Relaxed point defects in Zr6O11 (Pmm2)

Each is one defect in a periodic cell, named by the atoms that it adds and removes. Nearby atoms may have rearranged, and its site needn't be the most stable one. Unless it was free, the lattice is the bulk crystal's, which may come from another functional.

One interstitial Zr atom (O88Zr49, charge +1, atomic moments summing to 0.6 μB), loosely relaxed in r2SCAN:
137
Lattice="7.174 -7.2078 0 -7.174 -7.2078 0 0 0 -15.6119" pbc="T T T"
O -0.002 -12.67 -14.663
O -3.587 -5.461 -14.662
O -3.601 -9.174 -14.582
O -0.114 -9.112 -14.582
O 3.696 -9.114 -14.576
O -0.024 -5.563 -14.608
O 3.61 -5.564 -14.606
O 0.01 -1.968 -14.579
O 1.79 -10.797 -14.248
O -5.385 -7.379 -14.108
O 1.793 -7.381 -14.025
O -1.899 -7.335 -13.988
O 5.484 -7.333 -13.984
O 1.792 -3.787 -14.031
O -1.83 -10.954 -13.916
O -1.758 -3.748 -13.91
Zr -5.381 -5.429 -13.419
Zr 1.796 -2.007 -13.14
Zr -1.814 -9.153 -13.017
Zr 1.8 -9.175 -13.011
Zr -1.883 -5.585 -13.012
Zr 1.789 -5.606 -13.03
Zr 5.46 -5.58 -13.011
Zr -1.766 -1.944 -13.012
O 0.216 -13.195 -12.067
O -3.815 -6.036 -12.076
O 0.044 -9.024 -11.955
O -0.023 -5.61 -12.045
O 3.601 -5.586 -12.041
O -3.69 -8.975 -11.927
O 3.547 -8.998 -11.949
O 0.113 -1.75 -11.926
Zr 1.808 -12.496 -10.57
Zr 3.513 -7.043 -10.452
Zr -3.654 -10.653 -10.412
Zr -0.293 -10.5 -10.376
Zr 3.889 -10.482 -10.369
Zr -3.215 -7.226 -10.412
Zr 6.802 -7.213 -10.417
Zr 0.079 -7.043 -10.447
Zr 0.073 -3.428 -10.406
O -0.154 -12.485 -9.507
O -3.392 -5.271 -9.536
O 0.014 -5.269 -9.42
O 3.569 -5.274 -9.411
O -3.611 -8.936 -9.31
O 0.037 -8.861 -9.282
O 3.555 -8.846 -9.273
O 0.038 -1.711 -9.309
O 1.809 -10.801 -8.956
O -1.832 -10.679 -8.867
O -1.76 -7.124 -8.85
O 1.789 -7.097 -8.914
O -5.356 -7.02 -8.917
O -1.744 -3.458 -8.865
O 1.793 -3.476 -8.897
O 5.357 -7.117 -8.848
Zr -1.804 -12.491 -7.867
Zr 1.795 -8.962 -7.882
Zr -5.376 -8.802 -7.884
Zr -1.781 -5.28 -7.876
Zr 1.795 -5.293 -7.852
Zr 1.788 -12.519 -7.714
Zr -1.793 -8.904 -7.736
Zr 5.384 -8.896 -7.732
O -0.048 -12.529 -6.791
O -0.012 -5.359 -6.81
O 3.6 -5.358 -6.805
O -3.54 -5.316 -6.807
O 0.015 -8.973 -6.742
O 3.574 -8.975 -6.739
O -3.623 -8.924 -6.745
O 0.041 -1.714 -6.745
O 1.792 -10.759 -6.286
O -1.814 -10.721 -6.272
O -1.789 -7.192 -6.254
O 1.795 -7.154 -6.301
O -5.38 -7.105 -6.275
O 1.794 -3.615 -6.27
O -1.77 -3.513 -6.273
O 5.377 -7.192 -6.249
Zr -0.006 -10.779 -5.223
Zr 3.594 -10.779 -5.227
Zr -3.58 -7.212 -5.209
Zr 0.021 -7.194 -5.241
Zr 3.566 -7.196 -5.237
Zr 0.019 -3.595 -5.235
Zr 3.57 -3.595 -5.234
Zr -0.003 -0.004 -5.205
O 0.025 -12.598 -4.208
O -3.571 -9.009 -4.163
O -0.009 -8.978 -4.166
O 3.597 -8.98 -4.164
O -3.612 -5.391 -4.214
O 0.003 -5.391 -4.2
O 3.586 -5.391 -4.198
O -0.016 -1.803 -4.162
O -1.774 -10.811 -3.654
O 1.794 -10.792 -3.707
O -5.381 -7.226 -3.675
O -1.817 -7.198 -3.651
O 1.794 -7.201 -3.673
O -1.814 -3.603 -3.653
O 1.794 -3.593 -3.652
O 5.405 -7.199 -3.647
Zr 1.793 -12.603 -2.662
Zr 1.794 -9.011 -2.655
Zr -1.793 -12.606 -2.636
Zr -5.381 -8.996 -2.62
Zr -1.814 -8.997 -2.632
Zr -1.794 -5.399 -2.638
Zr 1.794 -5.395 -2.641
Zr -1.774 -1.791 -2.63
O -0.012 -12.622 -1.623
O -0.005 -9.083 -1.583
O 3.592 -9.084 -1.58
O -3.604 -9.017 -1.565
O 0.005 -5.464 -1.595
O 3.582 -5.464 -1.593
O -3.576 -5.414 -1.624
O 0.016 -1.809 -1.564
O 1.793 -10.862 -1.145
O -5.381 -7.214 -1.064
O -1.83 -10.857 -1.029
O -1.794 -7.279 -1.03
O 1.794 -7.305 -1.041
O 5.379 -7.28 -1.027
O -1.759 -3.65 -1.026
O 1.793 -3.68 -1.032
Zr 0.002 -10.86 -0.106
Zr -3.59 -3.651 -0.105
Zr -3.594 -7.365 -0.018
Zr -0.002 -7.34 -0.02
Zr 3.589 -7.341 -0.018
Zr 0.006 -3.782 0.001
Zr 3.581 -3.783 0.001
Zr 0.006 -0.157 -0.015

One interstitial Zr atom (O88Zr49, charge +3, atomic moments summing to 0.7 μB), loosely relaxed in r2SCAN:
137
Lattice="7.174 -7.2078 0 -7.174 -7.2078 0 0 0 -15.6119" pbc="T T T"
Zr -3.605 -10.717 -15.585
Zr -0.018 -7.062 -15.583
Zr 3.563 -7.068 -15.606
O -0.024 -12.574 -14.612
O -0.032 -8.875 -14.555
O 3.562 -8.901 -14.565
O -3.601 -5.373 -14.624
O 0.001 -5.268 -14.571
O -0.102 -1.745 -14.582
O -3.496 -8.902 -14.517
O 3.605 -5.293 -14.541
O -5.425 -7.229 -14.229
O 1.728 -10.67 -14.124
O 1.777 -7.079 -14
O 5.343 -7.118 -13.96
O -1.875 -3.512 -14.018
O 1.818 -3.47 -13.973
O -1.724 -10.738 -13.924
O -1.727 -7.061 -13.854
Zr 1.787 -12.585 -13.41
Zr 1.841 -8.862 -13.126
Zr -1.769 -12.529 -13.014
Zr -5.309 -8.877 -13.028
Zr -1.739 -8.895 -13.024
Zr 5.417 -8.908 -13.038
Zr 1.728 -5.263 -13.005
Zr -1.964 -5.212 -12.993
O -3.907 -4.532 -12.094
O 3.569 -5.39 -11.966
O -0.11 -5.225 -12
O 0.081 -1.595 -11.986
O 0.186 -12.382 -11.934
O -3.619 -9.189 -11.873
O 0.135 -9.161 -11.925
O 3.55 -8.96 -11.898
Zr -5.194 -5.513 -10.553
Zr -0.381 -10.85 -10.453
Zr 0.168 -7.449 -10.379
Zr 6.948 -7.396 -10.394
Zr 3.544 -7.235 -10.446
Zr 0.058 -3.798 -10.399
Zr 3.422 -3.778 -10.442
Zr -3.228 -3.457 -10.4
Zr -3.195 -7.662 -10.349
O -3.118 -5.621 -9.849
O 0.104 -12.647 -9.391
O 0.25 -9.224 -9.396
O 0.007 -5.576 -9.425
O 0.055 -1.89 -9.371
O 3.681 -8.949 -9.304
O 3.569 -5.492 -9.337
O -3.568 -9.263 -9.227
O 2.229 -11.061 -8.877
O -1.662 -7.468 -8.881
O 1.793 -7.326 -8.89
O -5.216 -7.2 -8.935
O 5.473 -7.237 -8.859
O -1.732 -3.67 -8.885
O 1.738 -3.702 -8.91
O -1.701 -10.914 -8.823
Zr 1.836 -9.226 -7.871
Zr -1.774 -5.56 -7.935
Zr 1.766 -1.829 -7.875
Zr 1.769 -5.517 -7.809
Zr 5.334 -5.49 -7.783
Zr -1.802 -1.859 -7.752
Zr -5.465 -5.5 -7.654
Zr -1.838 -9.164 -7.64
O -3.532 -5.598 -6.923
O 0.055 -9.164 -6.78
O -0.047 -5.49 -6.817
O 3.574 -5.472 -6.754
O 0.014 -1.851 -6.775
O -0.098 -12.656 -6.7
O 3.562 -9.091 -6.738
O -3.662 -9.046 -6.704
O 1.802 -10.95 -6.272
O -1.775 -7.368 -6.271
O 5.344 -7.311 -6.265
O -5.432 -7.23 -6.275
O 1.778 -7.231 -6.277
O 1.762 -3.7 -6.297
O -1.808 -3.633 -6.292
O -1.851 -10.826 -6.207
Zr -0.01 -10.821 -5.18
Zr 3.603 -10.789 -5.205
Zr -3.599 -7.241 -5.233
Zr 0.003 -7.222 -5.223
Zr 3.551 -7.216 -5.206
Zr 7.138 -7.233 -5.181
Zr -0.023 -3.627 -5.244
Zr 3.507 -3.619 -5.18
O 0.002 -12.634 -4.151
O -0.043 -9.008 -4.161
O 3.582 -9.015 -4.15
O -3.638 -5.417 -4.25
O -0.018 -5.426 -4.196
O 3.561 -5.424 -4.151
O -0.041 -1.841 -4.174
O -3.6 -9.036 -4.135
O 1.76 -10.792 -3.676
O -5.401 -7.233 -3.7
O -1.838 -3.619 -3.668
O 1.774 -3.614 -3.655
O -1.788 -10.823 -3.613
O -1.843 -7.208 -3.648
O 1.776 -7.218 -3.646
O 5.374 -7.206 -3.647
Zr 1.758 -12.622 -2.66
Zr -1.803 -9.018 -2.613
Zr 1.762 -9.023 -2.614
Zr 5.344 -9.021 -2.63
Zr -1.81 -5.414 -2.638
Zr 1.779 -5.421 -2.614
Zr 5.356 -5.413 -2.602
Zr 1.781 -1.799 -2.639
O -0.033 -12.591 -1.571
O 3.548 -9.002 -1.551
O -3.599 -5.396 -1.612
O -0.022 -5.35 -1.574
O -0.024 -1.742 -1.58
O -0.011 -9.01 -1.548
O -3.608 -8.943 -1.535
O 3.559 -5.359 -1.537
O 1.773 -10.811 -1.072
O -5.408 -7.158 -1.138
O -1.829 -10.75 -0.987
O -1.786 -7.165 -1.003
O 5.327 -7.178 -1.031
O 1.768 -7.148 -1.014
O -1.816 -3.545 -1.048
O 1.783 -3.525 -1.012
Zr -0.023 -14.387 -0.088
Zr 3.559 -10.684 -0.054
Zr -3.624 -7.181 -0.109
Zr -0.015 -10.689 -0.014
Zr -0.026 -3.514 -0.031

One interstitial Zr atom (O88Zr49, charge -3, atomic moments summing to 0.5 μB), loosely relaxed in r2SCAN:
137
Lattice="7.174 -7.2078 0 -7.174 -7.2078 0 0 0 -15.6119" pbc="T T T"
Zr 0.01 -7.18 -15.565
Zr 3.598 -7.146 -15.602
Zr 3.595 -10.786 -15.527
O 0.128 -12.684 -14.652
O -0.305 -1.826 -14.712
O -3.525 -9.116 -14.577
O 0.065 -8.99 -14.606
O 3.535 -8.936 -14.599
O -3.632 -5.482 -14.626
O -0.202 -5.388 -14.639
O 3.536 -5.331 -14.591
O -1.567 -10.868 -14.126
O -5.386 -7.406 -14.145
O 5.324 -7.12 -14.058
O 1.557 -3.56 -14.121
O 1.833 -10.792 -13.959
O -1.84 -7.262 -13.982
O 1.738 -7.122 -14.019
O -2.013 -3.61 -13.902
Zr -5.375 -5.558 -13.299
Zr 1.781 -8.913 -13.056
Zr 5.385 -8.938 -13.068
Zr -1.822 -9.14 -13.024
Zr -1.793 -5.444 -12.991
Zr 1.909 -5.26 -12.954
Zr -1.857 -12.53 -12.903
Zr -5.202 -9.14 -12.917
O 3.581 -5.994 -12.051
O 0.064 -1.846 -12.063
O 0.013 -9.147 -11.984
O 3.556 -9.115 -11.98
O -3.505 -8.53 -11.977
O 0.048 -5.354 -12.032
O 0.059 -12.426 -11.938
O -3.633 -5.268 -11.92
Zr 6.887 -7.306 -10.584
Zr 3.558 -3.63 -10.57
Zr 1.788 -12.561 -10.494
Zr 0.104 -7.153 -10.495
Zr 0.14 -3.592 -10.508
Zr -3.139 -3.502 -10.534
Zr -0.367 -10.72 -10.447
Zr -3.293 -7.232 -10.389
Zr 3.537 -7.232 -10.414
O -0.112 -12.723 -9.36
O -3.559 -9.052 -9.368
O -0.084 -8.903 -9.374
O 0.057 -5.444 -9.377
O 0.095 -1.716 -9.41
O 3.571 -9.117 -9.324
O 3.539 -5.396 -9.344
O -3.479 -5.225 -9.326
O -1.789 -10.809 -8.858
O 5.276 -7.26 -8.925
O 1.844 -7.246 -8.903
O -5.174 -7.067 -8.866
O -1.607 -3.55 -8.917
O 1.745 -3.585 -8.905
O 1.54 -10.875 -8.809
O -1.876 -7.166 -8.773
Zr -5.353 -8.915 -8.003
Zr 1.776 -9.077 -7.934
Zr 1.817 -5.392 -7.881
Zr 5.385 -5.437 -7.939
Zr -1.794 -5.337 -7.883
Zr -1.807 -8.995 -7.799
Zr 5.377 -9.006 -7.809
Zr 1.787 -12.588 -7.662
O -3.645 -8.993 -6.77
O 0.037 -9.034 -6.773
O 3.547 -9.023 -6.774
O -0.032 -5.41 -6.792
O 3.642 -5.446 -6.779
O 0.062 -1.823 -6.823
O -0.076 -12.601 -6.721
O -3.52 -5.408 -6.7
O -1.811 -10.732 -6.264
O 5.391 -7.299 -6.297
O 1.791 -7.149 -6.28
O 1.815 -3.727 -6.286
O -1.791 -3.548 -6.286
O 1.803 -10.857 -6.195
O -1.784 -7.309 -6.212
O -5.391 -7.16 -6.246
Zr 0.019 -7.217 -5.252
Zr 3.579 -7.212 -5.278
Zr 0.037 -3.628 -5.285
Zr 3.58 -3.62 -5.257
Zr -0.03 -10.814 -5.22
Zr -3.582 -7.229 -5.219
Zr -3.567 -3.614 -5.203
Zr -0.007 -0.018 -5.232
O 0.021 -12.628 -4.174
O -3.575 -9.038 -4.177
O -0.019 -9.004 -4.174
O 3.611 -9.008 -4.178
O -3.614 -5.413 -4.153
O 0.013 -5.419 -4.202
O 3.59 -5.422 -4.195
O -0.003 -1.831 -4.224
O -1.772 -10.833 -3.666
O -5.38 -7.233 -3.664
O 1.803 -7.232 -3.661
O 5.405 -7.22 -3.679
O -1.811 -3.629 -3.655
O 1.794 -3.618 -3.683
O 1.799 -10.809 -3.61
O -1.815 -7.209 -3.624
Zr 1.79 -5.421 -2.65
Zr -1.763 -9.021 -2.623
Zr 1.81 -9.019 -2.605
Zr 5.353 -9.022 -2.638
Zr -5.362 -5.425 -2.601
Zr -1.809 -5.413 -2.608
Zr 5.398 -5.424 -2.643
Zr 1.797 -1.812 -2.65
O -0.009 -12.619 -1.597
O 0.035 -9.111 -1.585
O -3.585 -9.013 -1.586
O 3.583 -9.021 -1.567
O -3.566 -5.545 -1.579
O 0.002 -5.401 -1.605
O 3.591 -5.422 -1.596
O -0.009 -1.844 -1.641
O -1.797 -10.822 -1.077
O -5.398 -7.257 -1.083
O 5.361 -7.217 -1.086
O 1.806 -3.617 -1.088
O 1.849 -10.901 -1.004
O -1.751 -7.302 -1.024
O 1.784 -7.198 -1.039
O -1.843 -3.642 -1.027
Zr 3.601 -3.618 -0.058
Zr 0.009 -10.818 -0.002
Zr -3.578 -7.287 -0.026
Zr 0.01 -3.617 -0.043
Zr -0.021 -0.052 -0.038

One interstitial O atom (O89Zr48, charge +2), loosely relaxed in r2SCAN:
137
Lattice="7.174 -7.2078 0 -7.174 -7.2078 0 0 0 -15.6119" pbc="T T T"
O -0.077 -12.679 -14.575
O -0.049 -9.094 -14.595
O 3.577 -9.098 -14.595
O -3.621 -9.028 -14.601
O -3.567 -5.466 -14.572
O -0.006 -5.495 -14.589
O 3.549 -5.498 -14.593
O -0.007 -1.822 -14.599
O -5.403 -7.218 -14.174
O 1.768 -7.315 -14.052
O -1.864 -10.887 -13.983
O 1.762 -10.905 -13.984
O -1.773 -3.678 -13.986
O 1.777 -3.669 -14.02
O -1.807 -7.28 -13.933
O 5.331 -7.288 -13.934
Zr -5.394 -8.992 -13.162
Zr 1.782 -5.544 -13.154
Zr -1.878 -9.112 -13.016
Zr 1.783 -9.107 -13.024
Zr -5.388 -5.491 -13.05
Zr -1.798 -5.483 -13.028
Zr 5.363 -5.49 -13.031
Zr -1.732 -1.905 -13.013
O -3.754 -9.559 -12.031
O 3.603 -9.053 -11.993
O -0.042 -9.044 -11.994
O 0.141 -2.362 -12.032
O 0.012 -12.5 -11.943
O 0.072 -5.351 -11.927
O 3.489 -5.351 -11.927
O -3.624 -5.296 -11.938
O -5.392 -7.301 -11.561
Zr 0.051 -10.7 -10.461
Zr 3.509 -10.702 -10.46
Zr 0.024 -7.158 -10.463
Zr 3.533 -7.154 -10.462
Zr -0.018 -14.259 -10.345
Zr -3.331 -10.784 -10.349
Zr -3.592 -7.052 -10.342
Zr -0.277 -3.579 -10.344
O -3.601 -8.948 -9.454
O -0.007 -1.739 -9.456
O 0.035 -12.513 -9.367
O -0.031 -8.913 -9.404
O 3.603 -8.912 -9.405
O -0.079 -5.403 -9.366
O 3.646 -5.399 -9.367
O -3.639 -5.307 -9.364
O 1.783 -3.594 -9.078
O 1.788 -7.13 -8.964
O -1.806 -10.748 -8.903
O 1.787 -10.712 -8.912
O -5.393 -7.14 -8.888
O -1.9 -7.139 -8.914
O 5.467 -7.137 -8.913
O -1.8 -3.541 -8.899
Zr 1.782 -5.33 -7.885
Zr 1.78 -1.796 -7.935
Zr -1.814 -12.57 -7.81
Zr 1.782 -12.525 -7.814
Zr -1.811 -8.919 -7.837
Zr 1.781 -8.925 -7.848
Zr 5.37 -8.918 -7.839
Zr -1.798 -5.362 -7.81
O -0.019 -12.563 -6.78
O -3.616 -8.957 -6.845
O -0.012 -8.959 -6.812
O 3.575 -8.961 -6.811
O -3.593 -5.358 -6.778
O 0.002 -5.358 -6.802
O 3.561 -5.352 -6.803
O 0.002 -1.749 -6.846
O 1.78 -3.555 -6.369
O -1.811 -10.764 -6.291
O 1.782 -10.776 -6.289
O -1.8 -7.166 -6.302
O 1.782 -7.17 -6.312
O 5.362 -7.162 -6.304
O -5.394 -7.138 -6.296
O -1.801 -3.561 -6.29
Zr -3.618 -7.182 -5.25
Zr -0.004 -3.585 -5.259
Zr 3.564 -3.583 -5.261
Zr 0.005 -14.389 -5.249
Zr -0.017 -10.797 -5.234
Zr 3.579 -10.798 -5.235
Zr -0.004 -7.189 -5.237
Zr 3.566 -7.19 -5.236
O -0.01 -12.597 -4.192
O -3.592 -8.991 -4.225
O -0.001 -8.988 -4.209
O 3.57 -8.99 -4.208
O -3.604 -5.39 -4.191
O -0.011 -5.38 -4.208
O 3.58 -5.378 -4.21
O -0.02 -1.784 -4.225
O -1.797 -10.797 -3.664
O 1.782 -10.799 -3.658
O -5.394 -7.201 -3.697
O -1.793 -7.193 -3.661
O 1.786 -7.188 -3.677
O 5.358 -7.193 -3.663
O -1.81 -3.591 -3.664
O 1.783 -3.59 -3.702
Zr -5.391 -8.995 -2.658
Zr 1.782 -12.606 -2.647
Zr -1.809 -8.994 -2.643
Zr 1.78 -8.99 -2.646
Zr 5.37 -8.994 -2.644
Zr -1.793 -5.388 -2.638
Zr 1.782 -5.382 -2.643
Zr 5.356 -5.387 -2.639
O -0.019 -12.646 -1.585
O -3.601 -9.026 -1.604
O -0.012 -9.035 -1.596
O 3.573 -9.039 -1.596
O -3.592 -5.432 -1.585
O -0.004 -5.41 -1.59
O 3.566 -5.407 -1.591
O -0.009 -1.815 -1.604
O -5.391 -7.226 -1.114
O 1.78 -7.248 -1.052
O 1.778 -10.863 -1.019
O -1.813 -10.843 -1.025
O -1.796 -7.239 -1.024
O 5.357 -7.243 -1.026
O -1.799 -3.634 -1.025
O 1.779 -3.621 -1.046
Zr -3.612 -7.236 -0.068
Zr 0.004 -0.029 -0.074
Zr -0.023 -10.881 -0.017
Zr -0.007 -7.315 -0.029
Zr 3.572 -7.318 -0.028
Zr -3.592 -3.673 -0.021
Zr -0.006 -3.673 -0.013
Zr 3.566 -3.674 -0.012

One interstitial O atom (O89Zr48, charge +4), loosely relaxed in r2SCAN:
137
Lattice="7.174 -7.2078 0 -7.174 -7.2078 0 0 0 -15.6119" pbc="T T T"
O -0.063 -12.562 -14.597
O -0.03 -8.906 -14.558
O 3.575 -8.919 -14.562
O -3.57 -5.343 -14.599
O 0.01 -5.315 -14.617
O 3.536 -5.304 -14.615
O -3.566 -8.864 -14.54
O -0.066 -1.642 -14.537
O -5.395 -7.11 -14.246
O 1.78 -7.124 -14.153
O -1.83 -10.692 -13.991
O 1.763 -10.722 -14.023
O -1.786 -3.485 -13.993
O 1.763 -3.445 -13.967
O -1.75 -7.081 -13.854
O 5.239 -7.081 -13.85
Zr 1.774 -12.583 -13.174
Zr 1.776 -8.846 -13.15
Zr 1.774 -5.354 -13.187
Zr -5.399 -8.803 -13.131
Zr -1.802 -12.443 -13.012
Zr -1.82 -8.886 -13.02
Zr 5.37 -8.887 -13.021
Zr -1.822 -5.234 -13.013
O 0.119 -12.039 -12.053
O -3.743 -4.825 -12.056
O 0.099 -4.951 -12.017
O 3.447 -4.953 -12.014
O -3.71 -9.163 -11.868
O 0.074 -9.074 -11.874
O 3.479 -9.07 -11.877
O 0.087 -1.951 -11.869
O -5.395 -7.088 -11.608
Zr -0.005 -7.405 -10.377
Zr 3.552 -7.4 -10.38
Zr -3.405 -10.928 -10.34
Zr -0.201 -10.909 -10.331
Zr -3.61 -7.416 -10.338
Zr -3.42 -3.701 -10.33
Zr -0.216 -3.721 -10.341
Zr -0.008 -0.207 -10.339
O 0.02 -12.745 -9.455
O -3.639 -5.54 -9.457
O -0.032 -5.549 -9.423
O 3.586 -5.549 -9.42
O -3.567 -9.126 -9.28
O -0.073 -9.093 -9.287
O 3.629 -9.09 -9.292
O -0.052 -1.92 -9.282
O 1.78 -10.873 -9.079
O 1.777 -3.708 -9.069
O -1.847 -7.316 -8.951
O 1.778 -7.346 -8.988
O 5.405 -7.314 -8.951
O -1.802 -10.937 -8.936
O -5.396 -7.365 -8.933
O -1.817 -3.73 -8.937
Zr -5.395 -5.493 -7.902
Zr 1.78 -5.504 -7.902
Zr 1.779 -9.139 -7.829
Zr -1.798 -5.566 -7.824
Zr 5.357 -5.566 -7.823
Zr 1.78 -1.961 -7.824
Zr -1.802 -1.867 -7.752
Zr -1.812 -9.077 -7.748
O -0.02 -12.689 -6.848
O 0.004 -9.091 -6.754
O 3.556 -9.088 -6.756
O -3.595 -5.483 -6.849
O -0.011 -5.495 -6.833
O 3.57 -5.498 -6.831
O -3.623 -9.08 -6.743
O 0.008 -1.872 -6.744
O 1.781 -10.903 -6.377
O 1.781 -3.7 -6.362
O -1.814 -10.863 -6.313
O -1.804 -7.3 -6.326
O 1.779 -7.274 -6.344
O 5.365 -7.3 -6.326
O -5.394 -7.244 -6.333
O -1.8 -3.655 -6.313
Zr -0.01 -10.838 -5.248
Zr -3.63 -7.246 -5.24
Zr 0.009 -7.247 -5.234
Zr 3.549 -7.247 -5.238
Zr -3.605 -3.629 -5.248
Zr -0.01 -3.63 -5.233
Zr 3.569 -3.63 -5.232
Zr 0.016 -0.04 -5.238
O -0.001 -12.644 -4.229
O -3.597 -9.044 -4.176
O -0.019 -9.046 -4.183
O 3.585 -9.044 -4.185
O -3.607 -5.436 -4.229
O -0.006 -5.44 -4.224
O 3.576 -5.442 -4.22
O -0.006 -1.837 -4.175
O -1.805 -10.836 -3.682
O 1.784 -10.82 -3.714
O -5.39 -7.235 -3.73
O -1.802 -7.227 -3.67
O 1.784 -7.236 -3.716
O 5.374 -7.228 -3.669
O -1.799 -3.627 -3.683
O 1.789 -3.625 -3.692
Zr -5.385 -5.425 -2.692
Zr 1.79 -5.438 -2.662
Zr -1.794 -9.041 -2.645
Zr 1.788 -9.035 -2.641
Zr -1.789 -5.427 -2.649
Zr 5.364 -5.429 -2.65
Zr -1.805 -1.833 -2.645
Zr 1.789 -1.828 -2.647
O -0.002 -12.586 -1.613
O -3.589 -8.968 -1.566
O -0.006 -8.969 -1.572
O 3.581 -8.989 -1.576
O -3.598 -5.363 -1.612
O 0.004 -5.383 -1.611
O 3.574 -5.363 -1.606
O -0.01 -1.75 -1.564
O -5.378 -7.163 -1.166
O 1.796 -7.169 -1.107
O -1.8 -10.756 -1.029
O 1.779 -10.762 -1.047
O -1.796 -7.145 -1.019
O 5.365 -7.149 -1.018
O -1.793 -3.556 -1.03
O 1.781 -3.522 -1.015
Zr 0.028 -14.317 -0.126
Zr -3.614 -7.11 -0.105
Zr 0.011 -7.112 -0.077
Zr 3.575 -7.11 -0.055
Zr -3.587 -10.684 -0.013
Zr -0.007 -10.715 -0.015
Zr 3.577 -10.718 -0.031
Zr -0.016 -3.471 0.001

One interstitial O atom (O89Zr48, charge -2), loosely relaxed in r2SCAN:
137
Lattice="7.174 -7.2078 0 -7.174 -7.2078 0 0 0 -15.6119" pbc="T T T"
Zr -0.006 -10.839 -15.602
Zr 0.007 -7.262 -15.593
Zr 3.581 -7.262 -15.593
Zr 0.016 -3.669 -15.599
Zr 3.571 -3.67 -15.599
Zr -3.581 -3.632 -15.603
O -0.004 -12.657 -14.588
O 0.003 -9.051 -14.601
O 3.583 -9.052 -14.6
O -3.593 -9.029 -14.62
O -0.014 -5.455 -14.6
O 3.602 -5.455 -14.599
O -3.582 -5.449 -14.589
O 0.006 -1.821 -14.62
O -5.379 -7.234 -14.144
O 1.793 -3.648 -14.052
O -1.773 -10.869 -14
O 1.793 -10.863 -13.996
O -1.805 -7.267 -13.994
O 5.39 -7.268 -13.992
O 1.794 -7.239 -13.999
O -1.811 -3.661 -14.001
Zr 1.793 -1.81 -13.094
Zr -1.885 -9.086 -13.009
Zr 1.793 -9.036 -12.968
Zr -1.842 -5.478 -13.01
Zr 5.429 -5.477 -13.01
Zr -5.382 -5.437 -13.028
Zr 1.793 -5.446 -12.984
Zr -1.702 -1.879 -13.009
O -3.691 -9.628 -12.122
O 0.104 -2.42 -12.121
O -0.07 -9.004 -12.023
O 3.656 -9.005 -12.023
O -0.066 -5.535 -12.002
O 3.653 -5.532 -12.002
O 0.039 -12.529 -11.935
O -3.626 -5.323 -11.936
O -5.382 -7.336 -11.544
Zr 0.201 -7.234 -10.558
Zr 3.386 -7.233 -10.558
Zr 0.147 -10.644 -10.522
Zr 3.439 -10.645 -10.522
Zr -0.031 -3.664 -10.428
Zr 3.616 -3.663 -10.427
Zr -0.007 -14.239 -10.323
Zr -3.582 -7.032 -10.324
O -3.773 -8.964 -9.566
O 0.178 -1.757 -9.563
O 0.023 -12.435 -9.353
O -0.054 -5.525 -9.355
O 3.639 -5.525 -9.354
O -3.612 -5.228 -9.354
O -0.179 -8.939 -9.328
O 3.766 -8.938 -9.329
O 1.793 -7.203 -8.951
O 1.794 -10.703 -8.912
O -5.383 -7.074 -8.856
O 1.792 -3.65 -8.875
O -2.032 -10.761 -8.817
O -2.078 -7.165 -8.823
O 5.663 -7.163 -8.822
O -1.559 -3.556 -8.819
Zr -5.38 -8.989 -7.976
Zr -1.823 -12.562 -7.882
Zr 1.795 -8.95 -7.879
Zr -1.764 -5.357 -7.881
Zr 1.794 -5.397 -7.86
Zr 1.794 -12.514 -7.8
Zr -1.778 -8.966 -7.842
Zr 5.368 -8.966 -7.844
O -0.036 -12.56 -6.767
O 0.028 -8.988 -6.777
O 3.561 -8.99 -6.778
O -3.635 -8.944 -6.846
O -3.551 -5.353 -6.767
O 0 -5.374 -6.769
O 3.588 -5.372 -6.768
O 0.049 -1.738 -6.845
O 1.794 -10.82 -6.262
O -1.771 -7.216 -6.254
O 1.795 -7.169 -6.29
O 5.359 -7.217 -6.254
O -5.381 -7.079 -6.27
O 1.794 -3.593 -6.288
O -1.798 -10.729 -6.244
O -1.787 -3.524 -6.244
Zr 0.006 -14.394 -5.274
Zr -3.602 -10.793 -5.26
Zr -3.592 -7.186 -5.274
Zr 0.015 -3.585 -5.261
Zr -0.008 -10.805 -5.228
Zr 0.007 -7.19 -5.229
Zr 3.582 -7.191 -5.23
Zr -3.577 -3.596 -5.228
O 0.003 -12.608 -4.181
O -3.567 -8.989 -4.223
O 0.01 -8.994 -4.187
O 3.576 -8.993 -4.187
O -3.588 -5.4 -4.181
O 0.011 -5.377 -4.19
O 3.576 -5.377 -4.19
O -0.019 -1.781 -4.222
O -5.379 -7.204 -3.681
O 1.794 -3.577 -3.667
O -1.778 -10.803 -3.635
O 1.794 -10.804 -3.64
O -1.769 -7.189 -3.641
O 1.793 -7.192 -3.65
O 5.356 -7.188 -3.64
O -1.809 -3.595 -3.635
Zr -1.8 -12.6 -2.614
Zr -5.38 -8.985 -2.642
Zr -1.79 -8.994 -2.63
Zr 1.793 -8.998 -2.619
Zr 5.377 -8.993 -2.63
Zr -5.38 -5.407 -2.636
Zr -1.786 -5.392 -2.616
Zr 1.793 -5.378 -2.635
O -0.003 -12.627 -1.583
O -3.587 -8.994 -1.612
O -0.001 -9.028 -1.586
O 3.588 -9.028 -1.586
O -3.583 -5.418 -1.583
O 0.012 -5.396 -1.587
O 3.575 -5.395 -1.587
O 0.001 -1.785 -1.612
O -5.38 -7.208 -1.095
O -1.802 -10.824 -1.016
O 1.794 -10.835 -1.019
O -1.778 -7.214 -1.027
O 1.794 -7.235 -1.028
O 5.366 -7.214 -1.026
O -1.785 -3.615 -1.016
O 1.794 -3.602 -1.048
Zr -3.596 -7.229 -0.037
Zr 0.011 -0.021 -0.037
